Relaxed structures: amorphous SiO2/HfO2 with an oxide layer of 75% La and 25% Cs

Each slab has the added oxide between SiO2 below and HfO2 above. Learned potentials melted, quenched and relaxed it. DFT then relaxed only its middle, for up to 12 steps.

A slab (Cs2Hf24La6O106Si24), relaxed in r2SCAN:
162
Lattice="10.5 0 0 0 10.5 0 0 0 30" pbc="T T F"
O 0.461 9.756 5.306
O 0.655 1.933 5.411
O 9.621 7.134 5.501
O 3.019 0.403 5.739
O 9.746 4.379 5.805
Si 1.363 0.512 5.915
Si 9.87 8.713 6
O 8.379 9.39 5.989
Si 10.28 2.947 6.396
Si 9.252 5.818 6.449
O 5.738 10.232 6.419
Si 4.124 10.233 6.796
O 8.962 2.128 6.934
O 7.651 5.815 6.854
O 4.944 6.432 6.932
O 3.642 8.702 6.857
Si 7.14 9.61 7.046
O 2.16 6.698 7.395
O 1.25 0.537 7.532
O 0.056 8.493 7.452
Si 6.43 6.566 7.647
Si 3.674 7.267 7.567
O 0.745 3.134 7.712
O 6.796 8.162 7.71
O 10.139 5.967 7.805
Si 0.728 7.141 8.048
O 7.773 0.113 8.16
O 4.055 0.388 8.29
Si 8.644 1.46 8.386
Si 0.999 1.764 8.568
O 10.057 1.351 9.211
O 6.143 5.999 9.169
O 3.961 7.389 9.163
O 7.82 2.446 9.478
O 2.25 1.813 9.56
O 1.074 7.243 9.608
O 1.992 9.734 9.608
Si 3.151 0.396 9.656
Si 5.002 6.611 10.178
Si 1.373 8.567 10.535
Cs 1.284 4.5 10.624
O 4.299 5.241 10.768
O 10.291 8.88 10.923
O 4.034 0.279 10.952
Si 7.584 2.746 11.075
O 5.468 7.586 11.324
O 6.181 3.479 11.413
O 8.697 6.617 11.646
O 8.658 3.865 11.735
O 7.697 1.297 11.833
O 2.318 8.302 11.774
O 3.682 2.935 11.86
Si 4.769 4.129 11.853
Si 9.392 8.074 12.001
La 4.353 9.183 12.521
O 1.312 1.969 12.609
Si 8.713 5.272 12.609
O 8.444 9.259 12.585
Si 7.74 0.178 13.028
Si 2.828 2.223 13.05
O 10.482 7.536 13.074
O 4.663 4.819 13.34
O 10.19 5.125 13.42
O 2.19 5.853 13.443
O 7.587 5.359 13.743
O 6.335 10.267 13.683
Cs 0.894 9.876 13.841
O 3.533 1.013 13.851
Si 0.719 6.385 13.929
O 8.615 0.915 14.217
O 2.624 3.436 14.189
Si 3.296 4.928 14.255
La 0.102 2.735 14.465
O 6.4 7.535 14.776
Si 7.38 6.296 15.115
O 3.98 9.22 15.165
O 1.049 7.045 15.355
O 8.864 6.805 15.513
Hf 5.937 9.305 15.598
O 1.36 1.313 15.703
Si 8.069 1.266 15.789
O 7.255 2.646 15.779
O 3.547 5.341 15.781
Hf 3.338 0.757 15.967
O 0.417 4.207 16.21
O 6.839 5.398 16.345
O 7.532 10.38 16.417
O 9.453 1.648 16.52
O 5.229 0.654 16.613
O 10.146 9.309 16.599
O 3.288 2.662 16.887
Hf 10.222 7.369 16.918
La 3.229 7.59 17.013
La 5.361 3.712 17.191
O 2.37 10.026 17.268
Hf 0.509 0.39 17.403
La 8.762 3.995 17.368
O 5.777 8.586 17.494
Hf 1.854 4.014 17.583
O 1.293 6.161 17.845
O 0.745 2.43 18.177
O 9.12 6.189 18.166
Hf 6.383 0.034 18.357
O 4.145 6.068 18.403
O 7.157 1.907 18.549
O 6.804 4.502 19.012
O 0.16 8.1 18.975
La 6.887 6.92 19.147
O 4.614 0.291 19.186
O 3.947 3.597 19.328
O 0.014 0.276 19.392
O 7.83 9.357 19.369
O 1.437 4.331 19.641
Hf 0.185 6.045 19.733
O 9.36 4.043 19.759
Hf 0.232 2.467 20.142
Hf 3.877 1.804 20.158
Hf 3.642 5.51 20.227
Hf 9.624 9.139 20.243
Hf 7.412 3.017 20.254
O 5.322 6.458 20.744
O 2.007 6.626 20.672
O 9.11 7.073 20.709
O 1.99 1.682 20.767
O 8.927 1.745 20.784
O 5.704 2.03 20.83
O 0.243 3.097 22.378
O 3.74 3.098 22.375
O 7.242 3.099 22.375
O 0.245 8.35 22.371
O 3.743 8.348 22.373
O 7.246 8.35 22.372
O 0.242 0.57 22.571
O 3.742 0.571 22.568
O 7.245 0.573 22.569
O 0.24 5.821 22.572
O 3.743 5.822 22.57
O 7.241 5.821 22.57
Hf 1.992 1.685 22.859
Hf 5.493 1.686 22.857
Hf 8.994 1.687 22.86
Hf 1.992 6.935 22.855
Hf 5.492 6.937 22.856
Hf 8.99 6.935 22.858
Hf 0.241 4.349 23.961
Hf 3.742 4.349 23.96
Hf 7.24 4.349 23.96
Hf 0.242 9.597 23.959
Hf 3.742 9.599 23.957
Hf 7.243 9.6 23.957
O 1.992 3.053 24.332
O 5.492 3.053 24.33
O 8.993 3.054 24.332
O 1.992 8.303 24.326
O 5.494 8.305 24.327
O 8.992 8.304 24.328
O 1.993 0.244 24.385
O 5.492 0.245 24.382
O 8.992 0.246 24.387
O 1.992 5.495 24.383
O 5.492 5.495 24.384
O 8.988 5.495 24.386

A slab (Cs2Hf24La6O106Si24), relaxed in r2SCAN:
162
Lattice="10.5 0 0 0 10.5 0 0 0 30" pbc="T T F"
O 3.448 8.718 5.269
O 0.634 7.739 5.424
O 6.03 9.548 5.399
O 8.596 8.468 5.757
O 4.009 0.845 5.865
O 7.993 0.663 6.03
Si 2.166 7.961 5.995
Si 4.506 9.771 5.98
O 9.42 3.087 6.149
O 9.349 5.873 6.24
O 2.666 6.396 6.221
Si 7.485 9.611 6.172
O 3.148 3.468 6.333
Si 9.773 7.464 6.313
O 10.472 0.589 6.415
Si 9.185 1.55 6.708
Si 3.411 1.947 6.928
Si 2.521 4.906 6.929
Si 9.834 4.478 6.954
O 0.948 4.583 7.103
O 1.863 9.152 7.109
Si 1.078 0.036 7.471
O 2.069 1.305 7.586
O 4.611 9.432 7.578
O 7.209 9.273 7.734
O 10.144 7.732 7.89
O 4.399 2.02 8.225
O 8.902 1.745 8.309
O 3.348 5.159 8.286
O 9.188 4.302 8.443
Si 5.838 8.989 8.533
O 0.243 10.16 8.81
O 6.179 4.388 8.923
O 5.655 7.423 8.921
Si 10.395 8.576 9.246
Si 7.812 4.442 9.378
Si 4.604 4.786 9.369
Si 4.07 2.054 9.807
O 7.968 5.938 9.899
O 1.247 7.933 9.917
O 5.856 9.757 9.943
Si 8.935 1.75 9.983
O 2.696 1.275 10.101
O 3.858 3.604 10.187
O 9.059 8.368 10.178
O 8.231 3.21 10.378
Si 5.175 7.405 10.517
O 5.422 1.689 10.558
O 4.648 5.873 10.573
O 7.9 0.706 10.706
O 10.475 1.617 10.669
Si 8.153 7.159 10.928
O 3.804 8.262 10.923
Si 6.289 0.41 11.06
Cs 1.287 4.98 11.12
Si 1.519 1.064 11.229
Si 2.159 8.435 11.212
O 6.592 7.588 11.338
O 1.542 9.939 11.425
O 9.027 6.67 12.139
O 5.786 0.14 12.541
O 1.776 7.599 12.506
O 2.056 1.743 12.562
Cs 10.033 2.982 13.564
La 9.961 8.087 13.669
La 3.987 0.971 14.04
O 2.03 5.354 14.482
La 3.328 7.287 14.512
O 9.469 10.166 14.601
O 3.005 9.616 14.799
O 8.105 7.199 14.886
O 7.28 4.551 14.97
O 7.907 1.909 15.175
O 5.288 2.654 15.244
O 0.783 7.569 15.452
Si 8.389 0.372 15.601
O 0.943 1.514 15.612
Si 6.802 3.08 15.622
Si 8.203 5.747 15.633
O 5.245 7.441 15.698
O 7.066 9.938 15.724
O 9.674 5.05 15.76
Hf 1.186 5.587 16.16
La 1.127 9.732 16.377
Hf 6.756 8.174 16.539
O 1.985 3.697 16.825
Si 1.717 2.112 16.861
O 2.861 6.397 16.949
O 9.177 0.491 17.032
O 3.085 1.175 16.971
O 7.842 6.387 17.133
O 6.96 3.365 17.204
La 4.477 3.404 17.78
La 9.251 3.437 18.005
O 5.327 8.653 18.209
O 2.698 8.989 18.216
O 5.68 1.145 18.272
O 0.87 1.809 18.278
O 0.144 5.616 18.257
O 5.184 5.572 18.433
O 7.9 8.709 18.385
Hf 3.855 7.156 18.487
O 10.44 8.769 18.462
Hf 3.937 0.131 18.727
Hf 9.049 6.932 18.896
Hf 9.057 10.403 18.991
O 8.356 1.85 19.302
O 8.23 5 19.318
O 3.588 1.979 19.393
O 2.561 4.053 19.731
O 2.382 7.01 19.872
Hf 6.514 1.573 20.006
Hf 1.141 5.308 20.04
Hf 6.41 5.396 20.03
Hf 6.436 8.717 20.023
Hf 1.31 8.841 19.975
Hf 1.73 2.105 20.122
O 2.372 0.054 20.159
O 5.739 3.487 20.29
O 7.628 7.119 20.323
O 0.094 3.53 20.447
O 7.614 10.303 20.381
O 5.067 7.117 20.466
O 10.354 7.069 20.507
O 5.099 10.391 20.478
O 10.378 10.432 20.489
O 1.072 1.782 22.149
O 6.322 1.772 22.15
O 1.075 5.27 22.144
O 6.324 5.274 22.147
O 1.074 8.773 22.148
O 6.325 8.768 22.149
O 3.797 1.771 22.343
O 9.045 1.776 22.34
O 3.799 5.271 22.34
O 9.048 5.274 22.337
O 3.799 8.77 22.34
O 9.05 8.777 22.342
Hf 4.913 0.021 22.633
Hf 10.163 0.027 22.633
Hf 4.914 3.523 22.632
Hf 10.165 3.525 22.63
Hf 4.917 7.021 22.633
Hf 10.166 7.023 22.628
Hf 2.329 1.773 23.731
Hf 7.579 1.773 23.733
Hf 2.33 5.271 23.728
Hf 7.582 5.272 23.73
Hf 2.33 8.77 23.73
Hf 7.58 8.771 23.731
O 1.036 0.028 24.102
O 6.286 0.022 24.103
O 1.037 3.529 24.105
O 6.288 3.526 24.103
O 1.038 7.022 24.099
O 6.289 7.023 24.106
O 3.476 0.019 24.155
O 8.727 0.024 24.158
O 3.479 3.522 24.156
O 8.729 3.523 24.156
O 3.479 7.021 24.156
O 8.73 7.022 24.152

A slab (Cs2Hf24La6O106Si24), relaxed in r2SCAN:
162
Lattice="10.5 0 0 0 10.5 0 0 0 30" pbc="T T F"
O 6.463 9.793 5.423
O 0.962 0.732 5.476
O 8.982 10.395 5.484
O 3.79 0.089 5.705
O 9.45 2.54 5.725
O 8.366 7.775 5.661
O 7.145 3.904 5.804
O 9.337 5.275 6.034
Si 7.912 9.303 6.002
Si 9.97 1.032 6.084
O 4.889 5.607 6.107
O 4.597 8.189 6.151
Si 2.286 0.317 6.34
O 4.737 3.018 6.347
Si 5.062 9.721 6.261
Si 8.681 3.822 6.372
Si 5.747 4.28 6.538
Si 9.066 6.73 6.716
Si 4.341 6.861 7.012
O 0.046 7.358 7.046
O 1.889 9.407 7.052
O 2.49 1.681 7.214
O 2.732 6.909 7.357
Si 3.699 2.698 7.537
Si 1.471 7.931 7.609
O 7.829 9.237 7.636
O 9.979 0.842 7.7
O 5.452 10.163 7.8
O 8.748 3.639 7.992
O 8.011 6.479 7.975
O 3.157 4.156 8.077
O 6.177 4.528 8.089
O 5.326 6.929 8.322
O 0.675 4.201 8.716
Si 6.609 5.971 8.696
Si 6.807 9.943 8.69
O 4.516 2.015 8.755
O 7.664 0.745 9.141
Si 9.308 0.816 9.168
O 1.452 8.029 9.249
Si 9.737 3.666 9.258
Si 2.183 4.354 9.341
O 9.777 2.186 9.894
O 6.327 9.029 9.947
O 9.931 10.065 9.962
O 2.434 5.76 10.103
Si 3.868 2.078 10.283
O 6.678 5.761 10.254
O 2.666 3.22 10.383
O 9.21 4.632 10.437
Si 2.374 7.337 10.382
O 3.827 8.06 10.52
O 3.15 0.707 10.6
Si 5.275 8.593 11.105
O 4.996 2.477 11.419
Si 9.619 9.693 11.522
O 9.662 8.055 11.645
Si 6.438 5.922 11.824
O 1.731 7.624 11.882
O 8.194 10.261 11.903
Si 9.197 4.841 12.031
O 5.919 7.424 12.049
O 4.988 9.738 12.184
O 5.359 4.895 12.446
O 0.021 5.694 12.425
La 2.604 10.104 12.396
O 7.9 5.721 12.487
O 0.268 10.267 12.514
Si 0.237 7.314 12.602
Si 5.213 3.303 12.826
O 9.192 3.454 12.866
O 6.69 2.841 13.422
La 6.754 0.123 13.489
O 4.096 2.948 13.908
O 0.203 7.694 14.144
Si 8.15 3.235 14.172
O 2.303 0.239 14.555
Cs 1.258 4.225 14.687
O 8.501 1.792 14.848
La 10.459 0.12 14.946
O 8.279 4.573 15.027
O 8.193 9.413 15.078
O 5.399 0.054 15.463
La 8.618 6.856 15.715
La 3.791 1.528 15.859
Cs 2.659 7.858 15.948
O 0.696 2.043 16.601
La 7.361 0.425 16.706
O 6.537 6.45 16.812
O 0.042 6.013 16.852
O 0.359 9.459 16.865
O 5.888 2.36 16.992
O 3.763 1.14 18.363
Hf 0.067 2.392 18.365
O 4.115 4.302 18.444
Hf 5.588 5.911 18.354
O 7.766 8.949 18.378
O 9.149 0.827 18.473
O 9.293 4.045 18.501
O 4.356 7.698 18.544
Hf 0.094 5.676 18.729
Hf 0.109 9.65 18.74
Hf 5.423 2.515 18.845
O 6.258 0.504 18.902
O 6.593 4.345 19.042
O 10.057 7.666 18.959
O 1.305 3.861 19.1
Hf 5.894 9.025 19.227
O 1.097 0.994 19.43
O 1.951 9.181 19.504
O 1.851 6.201 19.682
O 6.619 7.034 19.685
Hf 2.926 0.588 20.018
Hf 2.977 4.367 20.072
Hf 3.101 7.667 20.145
Hf 8.405 7.828 20.143
Hf 7.974 0.651 20.215
Hf 8.174 3.969 20.192
O 6.87 2.354 20.395
O 9.227 5.84 20.528
O 9.417 2.395 20.63
O 3.898 2.494 20.56
O 4.252 9.477 20.592
O 9.518 9.596 20.621
O 4.214 5.93 20.655
O 6.989 9.394 20.814
O 3.014 0.706 22.286
O 8.267 0.712 22.272
O 3.015 4.196 22.293
O 8.267 4.208 22.272
O 3.017 7.694 22.285
O 8.269 7.706 22.269
O 0.292 0.708 22.481
O 5.537 0.708 22.469
O 0.292 4.206 22.484
O 5.54 4.206 22.475
O 0.295 7.708 22.476
O 5.541 7.704 22.466
Hf 4.42 2.456 22.771
Hf 9.676 2.458 22.764
Hf 4.422 5.954 22.77
Hf 9.678 5.958 22.76
Hf 4.424 9.454 22.763
Hf 9.679 9.458 22.761
Hf 1.76 0.704 23.872
Hf 7.008 0.708 23.854
Hf 1.758 4.203 23.877
Hf 7.011 4.208 23.857
Hf 1.759 7.703 23.87
Hf 7.01 7.707 23.852
O 3.051 2.448 24.25
O 8.298 2.462 24.229
O 3.05 5.952 24.245
O 8.299 5.962 24.224
O 3.051 9.449 24.233
O 8.298 9.458 24.222
O 0.607 2.455 24.301
O 5.859 2.458 24.291
O 0.607 5.958 24.297
O 5.86 5.961 24.291
O 0.608 9.456 24.298
O 5.859 9.458 24.284

A slab (Cs2Hf24La6O106Si24), relaxed in r2SCAN:
162
Lattice="10.5 0 0 0 10.5 0 0 0 30" pbc="T T F"
O 3.967 4.629 5.263
O 3.258 1.998 5.498
O 1.226 3.705 5.554
O 4.621 7.228 5.596
Si 2.859 3.557 5.858
O 6.643 5.344 5.926
Si 5.016 5.669 6.01
O 9.648 1.973 6.326
O 9.304 4.615 6.306
O 6.356 9.007 6.26
O 3.869 9.921 6.314
O 8.404 7.239 6.364
Si 10.417 3.417 6.536
Si 4.815 8.59 6.53
O 8.76 9.915 6.487
Si 3.644 0.997 6.745
Si 8.084 5.656 6.691
Si 7.81 8.662 6.892
Si 8.967 0.831 7.275
O 5.014 1.647 7.333
O 2.965 3.715 7.469
O 4.716 5.544 7.588
O 7.546 1.38 7.833
O 2.458 1.23 7.887
O 0.539 3.223 8.055
O 4.599 8.04 8.059
O 2.336 6.853 8.243
O 8.011 5.58 8.319
Si 2.073 2.758 8.421
Si 6.07 1.26 8.48
Si 3.93 6.607 8.485
O 7.625 8.585 8.525
O 9.85 0.458 8.569
O 5.637 10.237 8.849
O 10.43 6.488 9.043
O 0.984 8.976 9.135
Si 1.234 7.385 9.313
O 5.856 2.351 9.616
Si 8.941 5.901 9.608
Si 6.644 9.26 9.669
Si 0.202 10.236 9.717
O 2.482 3.128 9.928
O 4.53 6.271 9.973
O 1.266 0.737 10.427
O 9.349 4.575 10.453
O 6.426 4.732 10.621
O 7.89 6.696 10.618
O 5.931 8.178 10.599
O 7.304 10.401 10.69
Si 6.054 6.41 10.765
O 1.832 7.072 10.783
Si 5.961 3.261 10.912
O 9.836 9.616 10.943
Si 2.873 3.342 11.452
O 4.508 3.266 11.682
O 3.236 10.006 11.825
Si 2.014 0.491 11.855
O 6.832 2.31 11.961
Si 9.833 4.41 11.997
Si 7.281 0.73 12.071
O 0.292 3.155 12.105
O 2.496 4.758 12.093
Si 1.733 6.223 12.162
O 2.542 2 12.383
O 0.153 5.846 12.373
O 5.823 6.492 12.383
Si 9.82 9.914 12.537
O 8.749 0.658 12.776
O 0.793 0.092 12.929
La 4.363 8.373 12.99
O 6.244 0.101 13.169
O 8.736 4.426 13.187
La 8.022 6.659 13.319
O 2.423 7.086 13.306
O 9.372 8.649 13.373
La 4.793 2.051 13.995
La 0.565 2.586 14.28
O 6.462 8.127 14.434
O 3.595 10.411 14.704
Hf 7.003 10.027 15.115
O 2.722 2.241 15.368
Cs 0.804 7.832 15.648
O 6.298 1.289 15.686
O 9.362 2.046 15.676
O 7.634 5.979 15.779
Si 2.874 0.686 15.929
O 4.979 3.466 15.852
O 0.541 4.403 15.88
O 4.32 6.432 15.891
O 8.723 9.916 15.967
Hf 6.048 7.136 16.221
O 1.307 0.306 16.268
O 5.783 9.236 16.489
La 8.851 4.083 16.588
La 2.984 4.634 16.59
Hf 9.96 0.577 17
O 3.918 0.659 17.215
Hf 5.429 2.224 17.332
O 6.896 3.349 18.159
O 9.886 2.213 18.282
O 5.965 7.579 18.255
Hf 5.024 9.516 18.34
O 10.03 9.491 18.291
O 3.911 3.157 18.38
O 6.366 0.589 18.631
O 2.695 5.423 18.762
O 3.158 9.134 18.842
O 7.876 5.699 19.454
Cs 0.172 6.113 19.719
Hf 6.802 4.082 19.978
Hf 3.43 4.174 19.992
O 0.953 0.637 20.095
Hf 6.641 7.096 20.08
Hf 10.221 2.234 20.208
O 5.311 5.569 20.223
Hf 9.956 9.531 20.192
O 4.488 0.515 20.378
O 5.751 8.959 20.382
Hf 2.691 10.187 20.379
O 8.664 0.582 20.459
Hf 6.506 0.393 20.617
O 1.472 3.358 20.636
O 8.425 8.298 20.721
O 5.167 3.108 20.776
O 8.5 3.267 20.758
O 1.318 8.691 20.812
O 3.212 1.775 22.382
O 6.709 1.777 22.381
O 10.207 1.775 22.378
O 3.211 7.025 22.381
O 6.705 7.026 22.383
O 10.21 7.024 22.378
O 3.213 4.302 22.573
O 6.706 4.303 22.575
O 10.211 4.3 22.573
O 3.212 9.552 22.574
O 6.708 9.553 22.572
O 10.21 9.552 22.573
Hf 1.462 3.186 22.861
Hf 4.959 3.185 22.865
Hf 8.459 3.186 22.862
Hf 1.46 8.437 22.86
Hf 4.96 8.435 22.863
Hf 8.459 8.437 22.862
Hf 3.212 0.521 23.965
Hf 6.71 0.522 23.965
Hf 10.211 0.524 23.962
Hf 3.212 5.772 23.964
Hf 6.709 5.771 23.966
Hf 10.211 5.772 23.961
O 1.456 1.817 24.335
O 4.964 1.816 24.341
O 8.462 1.816 24.337
O 1.457 7.066 24.331
O 4.96 7.065 24.339
O 8.461 7.063 24.332
O 1.463 4.624 24.388
O 4.958 4.621 24.396
O 8.459 4.622 24.388
O 1.462 9.876 24.386
O 4.961 9.873 24.392
O 8.459 9.874 24.388

A slab (Cs2Hf24La6O106Si24), relaxed in r2SCAN:
162
Lattice="10.5 0 0 0 10.5 0 0 0 30" pbc="T T F"
O 2.502 4.258 5.175
O 5.231 5.897 5.397
O 10.445 3.09 5.594
Si 3.899 4.96 5.825
O 7.493 2.953 6.019
O 7.966 6.501 6.054
Si 1.437 3.488 6.188
O 4.702 3.563 6.152
Si 9.06 3.06 6.534
Si 6.396 6.218 6.541
O 0.376 6.528 6.567
O 3.147 6.063 6.797
O 2.119 2.193 6.852
Si 6.14 3.351 6.902
Si 9.309 6.097 6.937
O 9.16 4.525 7.178
O 5.918 7.503 7.397
O 1.319 4.409 7.548
O 6.425 4.864 7.478
Si 1.668 5.991 7.488
O 9.197 1.808 7.567
O 5.834 2.175 7.971
O 5.696 10.062 8.136
O 3.481 0.656 8.217
Si 2.323 1.757 8.405
O 9.209 6.753 8.385
Si 5.029 0.92 8.636
Si 6.169 8.598 8.557
O 7.749 8.847 8.748
O 0.892 1.212 8.926
Si 9.854 1.72 9.05
O 1.892 6.64 8.967
O 0.011 8.862 9.186
Si 9.076 8.085 9.278
O 2.917 2.699 9.623
O 9.916 3.199 9.764
O 5.228 8.156 9.814
O 9.067 0.806 10.132
O 2.617 8.983 10.143
O 5.016 1.257 10.22
Si 1.906 6.321 10.535
Si 1.019 8.888 10.496
Cs 6.062 4.32 10.699
O 1.243 4.88 10.795
O 8.839 7.787 10.826
Si 3.933 8.234 10.813
Si 3.64 1.925 10.941
Si 10.238 4.256 10.936
O 9.008 5.29 10.967
O 3.437 6.619 11.028
O 0.965 7.421 11.246
O 0.33 9.909 11.515
Si 9.393 0.163 11.617
O 2.767 0.739 11.574
Si 8.539 6.59 11.872
O 4.129 2.778 12.203
O 6.995 6.554 12.226
O 4.333 8.832 12.239
O 8.144 9.941 12.273
O 10.296 3.699 12.445
O 9.764 1.257 12.793
O 9.437 6.585 13.232
Si 9.654 2.689 13.499
La 3.779 0.464 13.57
Cs 2.497 4.89 13.753
La 5.801 7.736 13.809
O 8.153 2.831 14.044
La 7.986 0.028 14.481
O 0.005 8.546 14.505
O 5.804 10.146 14.511
O 5.439 5.521 14.645
O 1.164 0.408 14.725
Si 9.372 7.337 14.684
O 0.11 2.797 14.82
O 7.971 8.149 14.84
O 2.802 8.935 14.863
Si 1.237 9.324 15.184
O 2.622 2.431 15.501
Si 1.126 1.79 15.62
O 9.673 6.304 15.885
La 7.724 3.449 16.25
Si 5.044 5.793 16.174
O 4.707 7.408 16.288
O 3.793 4.863 16.704
O 8.405 1.098 16.811
O 5.806 2.397 16.782
O 1.217 9.154 16.766
Hf 3.258 8.691 16.993
O 0.553 1.563 17.076
Hf 3.867 2.758 17.087
O 6.394 5.435 17.088
O 3.694 0.585 17.245
O 2.462 7.155 17.89
La 6.45 0.309 18.084
La 10.09 6.053 18.201
Hf 9.793 0.691 18.419
O 8.348 4.185 18.622
O 8.638 9.501 18.619
O 2.687 2.572 18.682
O 4.327 9.252 18.726
O 4.772 4.184 18.931
O 1.412 4.828 18.983
Hf 6.604 5.346 19.105
Hf 3.205 5.756 19.127
O 1.288 10.206 19.144
Hf 3.119 0.597 19.288
O 8.037 1.462 19.446
O 7.925 6.765 19.508
O 5.102 1.348 19.624
O 5.143 6.659 19.557
O 10.395 2.112 19.788
O 10.378 7.493 19.878
Hf 8.501 8.513 20.334
Hf 8.596 3.115 20.383
Hf 1.409 3.308 20.384
O 2.845 7.249 20.494
Hf 4.688 8.352 20.5
Hf 1.294 8.689 20.502
Hf 4.604 3.007 20.562
O 6.648 4.088 20.819
O 6.568 9.238 20.752
O 3.14 4.51 20.946
O 2.897 1.897 20.95
O 10.125 4.347 20.982
O 3.172 9.745 20.977
O 10.045 9.719 21.046
O 1.344 3.228 22.603
O 4.842 3.228 22.604
O 8.344 3.231 22.603
O 1.345 8.479 22.605
O 4.843 8.479 22.606
O 8.347 8.48 22.605
O 1.348 0.504 22.799
O 4.848 0.504 22.8
O 8.348 0.506 22.797
O 1.35 5.756 22.8
O 4.848 5.755 22.8
O 8.349 5.757 22.797
Hf 3.098 4.64 23.089
Hf 6.599 4.642 23.087
Hf 10.098 4.642 23.087
Hf 3.097 9.891 23.091
Hf 6.598 9.892 23.089
Hf 10.098 9.892 23.09
Hf 1.348 1.977 24.187
Hf 4.849 1.978 24.188
Hf 8.349 1.978 24.186
Hf 1.35 7.227 24.19
Hf 4.85 7.225 24.19
Hf 8.35 7.227 24.189
O 3.099 0.829 24.614
O 6.6 0.83 24.613
O 10.098 0.83 24.613
O 3.095 3.27 24.562
O 6.595 3.272 24.558
O 10.095 3.272 24.559
O 3.101 6.079 24.615
O 6.601 6.08 24.613
O 10.099 6.08 24.613
O 3.095 8.52 24.565
O 6.596 8.521 24.561
O 10.098 8.521 24.563

A slab (Cs2Hf24La6O106Si24), relaxed in r2SCAN:
162
Lattice="10.5 0 0 0 10.5 0 0 0 30" pbc="T T F"
O 4.016 4.548 5.468
O 9.2 5.596 5.54
O 5.059 8.904 5.548
O 1.372 5.433 5.587
O 3.246 7.139 5.647
O 6.581 5.103 5.674
O 7.426 7.683 5.713
O 5.934 2.507 5.831
O 7.062 10.428 5.786
O 8.515 2.015 5.935
O 2.529 9.743 5.926
O 0.161 3.307 6.107
Si 5.436 4.038 6.139
Si 2.9 5.617 6.055
Si 7.759 6.128 6.122
O 0.315 0.647 6.237
Si 3.629 8.592 6.219
Si 6.535 8.962 6.214
Si 0.003 4.905 6.261
Si 7.073 1.446 6.365
Si 9.963 1.967 6.637
Si 1.467 10.311 7.01
O 2.956 5.472 7.68
O 7.894 6.068 7.733
O 0.84 8.974 7.729
O 5.168 4.098 7.754
O 10.377 5.223 7.86
O 3.792 8.636 7.855
O 6.391 8.9 7.853
O 7.075 1.338 7.984
O 2.117 0.875 8.084
O 5.305 6.587 8.214
O 9.82 1.981 8.257
Si 4.356 5.309 8.479
O 4.625 1.343 8.563
Si 5.158 8.145 8.596
Si 9.157 5.873 8.712
Si 3.177 1.284 9.215
Si 6.098 1.638 9.239
O 9.578 7.402 9.22
Si 0.272 8.605 9.215
O 10.028 10.046 9.634
Si 9.917 1.263 9.729
O 2.839 2.745 9.834
O 6.425 3.163 9.774
O 8.669 4.847 9.895
O 3.943 5.365 10.019
O 5.355 8.164 10.211
O 1.34 8.075 10.256
O 3.127 0.188 10.435
O 6.152 0.549 10.395
Si 7.24 4.303 10.544
O 8.608 1.393 10.599
O 0.617 1.857 10.628
O 6.456 5.708 10.757
La 7.813 9.812 11.001
Si 1.828 2.828 11.12
La 2.433 6.383 11.35
Si 5.787 7.039 11.37
O 1.442 4.287 11.611
Si 3.176 0.458 12.022
O 7.53 3.74 12.034
O 6.923 7.818 12.249
O 2.605 1.955 12.316
O 4.567 6.889 12.437
O 4.681 0.217 12.594
Cs 9.38 6.002 12.763
O 9.972 9.665 12.868
O 2.287 9.892 12.861
O 7.259 0.029 13.431
O 1.244 7.576 13.402
Si 0.946 9.139 13.442
Si 7.119 3.342 13.532
Si 5.779 0.695 13.704
O 5.875 2.309 13.686
O 8.48 2.435 14.027
La 5.608 8.103 14.27
Hf 9.266 0.302 14.423
O 6.945 4.638 14.439
O 0.779 9.808 14.958
O 5.149 10.471 15.029
Si 9.103 2.954 15.492
O 9.671 4.437 15.524
O 10.229 1.776 15.635
O 7.179 7.497 15.742
O 8.429 9.941 15.877
La 3.026 10.163 16.06
Cs 1.2 6.517 16.179
O 4.212 8.011 16.36
O 7.832 2.754 16.5
La 7.597 5.33 16.599
Hf 7.834 8.671 17.221
O 3.04 1.576 17.391
O 9.014 7.087 17.706
La 0.835 2.51 17.829
O 9.238 4.057 18.201
O 2.822 9.185 18.23
O 6.034 4.037 18.334
O 2.68 4.07 18.299
Hf 4.592 7.944 18.345
O 6.142 9.337 18.259
O 5.933 1.482 18.368
O 9.395 1.498 18.436
O 6.233 6.709 18.353
O 9.456 9.38 18.417
Hf 7.695 2.501 18.577
Hf 4.282 2.631 18.643
O 1.039 0.944 19.644
O 0.591 6.196 19.637
O 4.019 6.36 19.575
Hf 9.555 7.69 19.6
Hf 6.101 5.347 19.839
Hf 5.92 0.04 19.897
Hf 9.568 0.158 19.929
Hf 2.449 5.129 19.939
Hf 2.489 10.152 19.93
O 4.057 1.067 19.967
Hf 9.582 4.731 19.973
O 7.683 1.007 20.147
O 8.171 6.208 20.086
O 4.43 9.01 20.333
O 0.848 3.713 20.377
O 7.752 3.694 20.364
O 4.302 3.854 20.369
O 0.69 8.951 20.418
O 8.109 8.922 20.453
O 2.583 4.921 22.039
O 6.085 4.922 22.039
O 9.584 4.921 22.038
O 6.085 10.172 22.049
O 2.582 10.174 22.051
O 9.582 10.173 22.054
O 2.584 2.393 22.238
O 6.081 2.394 22.239
O 9.582 2.394 22.24
O 2.583 7.647 22.243
O 6.082 7.646 22.242
O 9.583 7.646 22.244
Hf 0.833 3.508 22.52
Hf 4.333 3.507 22.522
Hf 7.832 3.508 22.521
Hf 0.833 8.761 22.535
Hf 4.334 8.759 22.533
Hf 7.833 8.76 22.534
Hf 2.583 0.924 23.633
Hf 6.082 0.922 23.632
Hf 9.581 0.926 23.634
Hf 2.583 6.169 23.625
Hf 6.082 6.169 23.625
Hf 9.582 6.168 23.625
O 0.833 2.069 24.05
O 0.832 4.873 23.995
O 4.334 4.873 23.996
O 7.835 4.874 23.995
O 0.834 10.127 24.01
O 4.337 10.125 24.007
O 7.831 10.127 24.01
O 4.331 2.067 24.053
O 7.831 2.069 24.051
O 0.833 7.313 24.054
O 4.331 7.313 24.055
O 7.831 7.314 24.054
